Relaxed point defects in Al35N36H3 (P3m1)

Each is one defect in a periodic cell, named by the atoms that it adds and removes. Nearby atoms may have rearranged, and its site needn't be the most stable one. Unless it was free, the lattice is the bulk crystal's, which may come from another functional.

One N vacancy (Al35H3N35, charge +1), loosely relaxed in r2SCAN:
73
Lattice="-4.6721 -8.0923 0 -9.3442 0 0 0 0 -9.9628" pbc="T T T"
Al -9.354 -5.391 -9.955
Al -7.816 -8.069 -9.938
Al -10.815 -8.039 -9.907
Al -6.266 -5.378 -9.94
Al -3.114 -5.357 -9.935
Al -7.79 -2.8 -9.909
Al -4.677 -2.697 -9.949
Al -1.588 -2.719 -9.935
N -7.811 -8.083 -8.056
N -9.364 -5.386 -8.063
N -6.251 -5.382 -8.056
N -3.134 -5.383 -8.054
N -7.801 -2.675 -8.053
N -4.688 -2.691 -8.056
N -1.578 -2.691 -8.054
N -6.257 -0.003 -8.053
N -4.688 -8.085 -7.93
Al -10.926 -6.274 -7.464
Al -7.799 -6.287 -7.461
Al -4.689 -6.312 -7.468
Al -9.372 -3.586 -7.464
Al -6.231 -3.592 -7.461
Al -3.13 -3.588 -7.459
Al -4.677 -0.901 -7.46
Al -1.55 -0.875 -7.468
Al -7.841 -0.867 -7.445
N -10.914 -6.283 -5.568
N -7.803 -6.284 -5.561
N -9.358 -3.59 -5.568
N -6.241 -3.588 -5.566
N -3.131 -3.585 -5.564
N -4.684 -0.893 -5.566
N -4.687 -6.258 -5.549
N -7.783 -0.9 -5.491
N -1.594 -0.902 -5.549
Al -4.715 -8.068 -5.055
Al -10.889 -8.071 -4.999
Al -7.805 -8.084 -4.98
Al -9.359 -5.387 -4.98
Al -6.246 -5.385 -4.98
Al -3.133 -5.379 -4.983
Al -7.799 -2.72 -4.999
Al -4.685 -2.691 -4.977
Al -1.58 -2.691 -4.984
N -10.904 -8.077 -3.07
N -7.806 -8.083 -3.073
N -4.695 -8.08 -3.084
N -9.363 -5.387 -3.069
N -6.25 -5.385 -3.074
N -3.127 -5.387 -3.08
N -7.803 -2.706 -3.069
N -4.691 -2.689 -3.071
N -1.571 -2.693 -3.08
Al -7.8 -0.891 -2.813
Al -10.92 -6.275 -2.497
Al -7.801 -6.286 -2.493
Al -4.685 -6.281 -2.523
Al -9.37 -3.591 -2.496
Al -6.234 -3.596 -2.492
Al -3.126 -3.59 -2.499
Al -4.675 -0.896 -2.493
Al -1.573 -0.895 -2.524
N -10.93 -6.298 -0.587
N -7.802 -6.284 -0.585
N -4.68 -6.179 -0.62
N -9.353 -3.57 -0.587
N -6.24 -3.582 -0.588
N -3.127 -3.587 -0.595
H -7.554 -1.032 -0.596
N -4.689 -0.898 -0.588
N -1.652 -0.948 -0.621
H -4.641 -7.093 -0.157
H -0.837 -0.529 -0.161

One N vacancy (Al35H3N35, charge -1), loosely relaxed in r2SCAN:
73
Lattice="-4.6721 -8.0923 0 -9.3442 0 0 0 0 -9.9628" pbc="T T T"
Al -12.436 -5.451 -9.962
Al -6.263 -5.392 -9.954
Al -10.92 -2.745 -9.958
Al -11.043 -8.052 -9.944
Al -3.185 -0.001 -9.948
H -12.617 -7.708 -9.706
N -12.467 -5.415 -8.06
N -9.345 -5.394 -8.069
N -6.244 -5.398 -8.062
N -7.791 -2.669 -8.13
N -4.677 -2.711 -8.068
N -1.577 -2.71 -8.066
N -3.132 -0.015 -8.058
N -6.208 -0.014 -8.023
N -0.056 -0.01 -7.81
Al -10.902 -6.31 -7.475
Al -7.789 -6.31 -7.479
Al -4.686 -6.332 -7.46
Al -9.34 -3.58 -7.511
Al -6.246 -3.589 -7.506
Al -3.125 -3.619 -7.486
Al -7.827 -0.864 -7.503
Al -4.679 -0.915 -7.47
Al -1.565 -0.904 -7.443
N -10.902 -6.307 -5.571
N -7.793 -6.314 -5.58
N -9.348 -3.606 -5.602
N -6.236 -3.607 -5.601
N -3.124 -3.611 -5.583
N -7.765 -0.932 -5.566
N -4.677 -0.92 -5.564
N -4.676 -6.275 -5.534
N -1.604 -0.936 -5.52
Al -9.346 -0.027 -5.067
Al -12.461 -5.403 -4.991
Al -9.347 -5.405 -5.003
Al -6.243 -5.401 -5.001
Al -10.915 -2.724 -4.988
Al -7.79 -2.712 -5.008
Al -4.682 -2.715 -4.989
Al -6.243 -0.024 -4.987
Al -3.137 -0.02 -4.97
N -12.454 -5.407 -3.099
N -9.345 -5.414 -3.106
N -6.248 -5.418 -3.109
N -7.794 -2.764 -3.125
N -10.911 -2.728 -3.088
N -4.682 -2.718 -3.082
N -9.33 -0.037 -3.083
N -6.25 -0.019 -3.077
N -3.136 -0.016 -3.07
Al -4.676 -6.314 -2.562
Al -10.897 -6.306 -2.509
Al -7.793 -6.31 -2.498
Al -9.351 -3.621 -2.508
Al -6.234 -3.63 -2.502
Al -3.12 -3.621 -2.488
Al -4.7 -0.913 -2.475
Al -1.555 -0.916 -2.536
Al -7.78 -0.985 -2.448
N -4.712 -6.147 -0.681
N -10.844 -6.252 -0.637
N -7.79 -6.306 -0.593
N -9.345 -3.588 -0.607
N -6.222 -3.631 -0.611
N -3.123 -3.617 -0.59
N -1.67 -0.966 -0.63
N -4.73 -0.9 -0.579
H -4.502 -7.076 -0.275
H -0.849 -0.526 -0.196
Al -7.762 -2.635 -0.112
Al -9.328 -5.386 -0.009
Al -4.69 -2.708 -0.009

One N vacancy (Al35H3N35, charge -3), loosely relaxed in r2SCAN:
73
Lattice="-4.6721 -8.0923 0 -9.3442 0 0 0 0 -9.9628" pbc="T T T"
Al -7.673 -2.569 -9.894
H -12.864 -7.866 -9.576
N -9.35 -5.414 -8.064
N -6.234 -5.431 -8.063
N -3.135 -5.406 -8.073
N -4.692 -2.724 -8.06
N -1.574 -2.724 -8.062
N -3.123 -0.025 -8.08
N -10.864 -8.079 -8.019
N -7.812 -2.823 -7.957
Al -7.789 -0.926 -7.641
Al -10.909 -6.32 -7.507
Al -7.797 -6.32 -7.483
Al -6.242 -3.636 -7.453
Al -3.134 -3.616 -7.486
Al -4.695 -0.908 -7.504
N -0.057 -0.027 -7.547
Al -4.677 -6.32 -7.446
Al -9.363 -3.636 -7.444
Al -1.594 -0.932 -7.423
N -10.904 -6.274 -5.6
N -7.797 -6.313 -5.575
N -6.219 -3.621 -5.561
N -3.122 -3.61 -5.581
N -7.721 -0.953 -5.619
N -4.652 -0.934 -5.608
N -4.67 -6.22 -5.539
N -9.369 -3.616 -5.543
N -1.653 -0.974 -5.522
Al -9.341 -0.032 -5.281
Al -6.222 -0.017 -5.082
Al -12.452 -5.396 -4.981
Al -9.359 -5.41 -4.965
Al -6.238 -5.403 -4.973
Al -7.783 -2.693 -5.007
Al -4.676 -2.71 -4.987
Al -1.581 -2.732 -4.952
Al -3.144 -0.025 -4.969
N -10.819 -8.061 -3.23
N -0.022 -0.002 -3.245
N -12.443 -5.389 -3.095
N -9.348 -5.39 -3.066
N -6.252 -5.402 -3.095
N -10.906 -2.719 -3.061
N -7.783 -2.696 -3.115
N -4.671 -2.709 -3.086
N -3.121 0 -3.079
Al -4.66 -6.333 -2.576
Al -1.522 -0.887 -2.58
Al -10.913 -6.343 -2.465
Al -7.793 -6.298 -2.49
Al -9.313 -3.576 -2.474
Al -6.248 -3.597 -2.49
Al -3.119 -3.607 -2.469
Al -4.698 -0.891 -2.496
Al -7.747 -0.803 -2.486
N -4.702 -6.135 -0.691
N -10.89 -6.267 -0.589
N -7.799 -6.302 -0.59
N -6.22 -3.662 -0.61
N -9.297 -3.55 -0.573
N -3.12 -3.573 -0.576
N -4.7 -0.901 -0.621
N -1.63 -0.934 -0.646
H -4.359 -7.075 -0.318
H -0.783 -0.484 -0.275
Al -6.633 -0.201 -0.066
Al -12.443 -5.402 -0.013
Al -9.353 -5.387 -0.005
Al -6.257 -5.405 0
Al -10.888 -2.72 0.001
Al -4.742 -2.672 -0.009
Al -3.192 -0.002 -0.012

One N vacancy (Al35H3N35, charge -2, atomic moments summing to 0.4 μB), loosely relaxed in r2SCAN:
73
Lattice="-4.6721 -8.0923 0 -9.3442 0 0 0 0 -9.9628" pbc="T T T"
H -12.781 -7.863 -9.59
N -9.349 -5.403 -8.069
N -6.24 -5.41 -8.065
N -3.129 -5.406 -8.069
N -4.683 -2.715 -8.064
N -1.576 -2.712 -8.069
N -3.126 -0.018 -8.072
N -10.867 -8.088 -8.013
N -7.809 -2.735 -8.047
N -0.056 -0.011 -7.582
Al -10.905 -6.312 -7.49
Al -7.794 -6.313 -7.483
Al -9.353 -3.604 -7.483
Al -6.249 -3.604 -7.486
Al -3.128 -3.614 -7.486
Al -7.796 -0.89 -7.55
Al -4.684 -0.909 -7.486
Al -4.683 -6.306 -7.441
Al -1.589 -0.921 -7.425
N -10.905 -6.289 -5.583
N -7.796 -6.311 -5.578
N -9.36 -3.61 -5.576
N -6.231 -3.611 -5.586
N -3.122 -3.61 -5.583
N -7.732 -0.946 -5.589
N -4.665 -0.923 -5.585
N -4.674 -6.225 -5.531
N -1.644 -0.961 -5.518
Al -9.349 -0.023 -5.239
Al -12.456 -5.395 -4.979
Al -9.354 -5.404 -4.985
Al -6.243 -5.396 -4.984
Al -7.787 -2.703 -5.009
Al -4.68 -2.711 -4.992
Al -1.577 -2.728 -4.969
Al -6.231 -0.019 -5.032
Al -3.143 -0.02 -4.967
N -10.873 -8.087 -3.155
N -0.01 -0.015 -3.197
N -12.448 -5.399 -3.091
N -9.35 -5.401 -3.082
N -6.253 -5.408 -3.099
N -10.907 -2.725 -3.074
N -7.787 -2.732 -3.125
N -4.677 -2.714 -3.088
N -3.134 -0.006 -3.076
Al -4.672 -6.33 -2.576
Al -1.536 -0.897 -2.574
Al -10.905 -6.326 -2.486
Al -7.795 -6.304 -2.493
Al -9.329 -3.595 -2.488
Al -6.24 -3.613 -2.496
Al -3.119 -3.611 -2.481
Al -7.777 -0.895 -2.491
Al -4.7 -0.902 -2.486
N -4.697 -6.16 -0.684
N -10.891 -6.3 -0.603
N -7.797 -6.306 -0.592
N -6.21 -3.657 -0.614
N -9.312 -3.567 -0.586
N -3.117 -3.59 -0.584
N -4.709 -0.899 -0.603
N -1.644 -0.944 -0.646
H -4.38 -7.089 -0.286
H -0.803 -0.488 -0.271
Al -12.443 -5.412 -0.007
Al -9.35 -5.398 -0.01
Al -6.255 -5.407 0
Al -10.897 -2.725 -0.001
Al -4.715 -2.686 -0.01
Al -7.689 -2.578 -0.032
Al -6.516 -0.124 -0.008
Al -3.187 -0.002 -0.003

One N vacancy (Al35H3N35, charge +2, atomic moments summing to 0.7 μB), loosely relaxed in r2SCAN:
73
Lattice="-4.6721 -8.0923 0 -9.3442 0 0 0 0 -9.9628" pbc="T T T"
Al -9.354 -5.391 -9.961
Al -6.27 -5.377 -9.951
Al -4.676 -2.697 -9.954
Al -7.819 -8.065 -9.949
Al -10.802 -8.036 -9.926
Al -3.105 -5.353 -9.947
Al -7.787 -2.813 -9.927
Al -1.588 -2.728 -9.946
N -10.94 -8.091 -8.069
N -7.814 -8.079 -8.062
N -9.367 -5.385 -8.068
N -6.257 -5.38 -8.062
N -3.134 -5.384 -8.061
N -7.809 -2.669 -8.068
N -4.69 -2.689 -8.059
N -1.577 -2.69 -8.06
N -4.698 -8.079 -7.769
Al -10.921 -6.271 -7.464
Al -7.809 -6.281 -7.46
Al -9.374 -3.592 -7.463
Al -6.235 -3.586 -7.466
Al -3.133 -3.586 -7.463
Al -4.684 -0.9 -7.466
Al -4.695 -6.217 -7.441
Al -7.767 -0.911 -7.406
Al -1.634 -0.919 -7.44
N -10.915 -6.284 -5.572
N -7.803 -6.283 -5.565
N -9.358 -3.588 -5.571
N -6.243 -3.588 -5.573
N -3.129 -3.587 -5.571
N -4.685 -0.89 -5.574
N -4.689 -6.274 -5.548
N -7.793 -0.895 -5.495
N -1.581 -0.893 -5.546
Al -10.885 -8.066 -4.989
Al -7.813 -8.076 -4.974
Al -4.713 -8.069 -4.997
Al -9.359 -5.387 -4.979
Al -6.258 -5.381 -4.974
Al -3.123 -5.378 -4.978
Al -7.801 -2.727 -4.988
Al -4.685 -2.691 -4.979
Al -1.577 -2.7 -4.978
N -10.905 -8.079 -3.068
N -7.805 -8.082 -3.075
N -4.692 -8.081 -3.057
N -9.363 -5.386 -3.072
N -6.249 -5.386 -3.076
N -3.126 -5.386 -3.082
N -7.802 -2.704 -3.067
N -4.69 -2.689 -3.076
N -1.571 -2.694 -3.082
Al -7.795 -0.894 -2.78
Al -10.918 -6.275 -2.5
Al -7.803 -6.285 -2.494
Al -4.683 -6.271 -2.528
Al -9.37 -3.593 -2.499
Al -6.23 -3.595 -2.497
Al -3.128 -3.588 -2.502
Al -4.673 -0.899 -2.497
Al -1.58 -0.899 -2.528
N -10.929 -6.297 -0.59
N -7.801 -6.284 -0.586
N -4.677 -6.182 -0.615
N -9.355 -3.572 -0.59
N -6.235 -3.585 -0.591
N -3.128 -3.587 -0.596
H -7.573 -1.021 -0.588
N -4.682 -0.901 -0.591
N -1.647 -0.949 -0.614
H -4.625 -7.132 -0.249
H -0.794 -0.526 -0.248
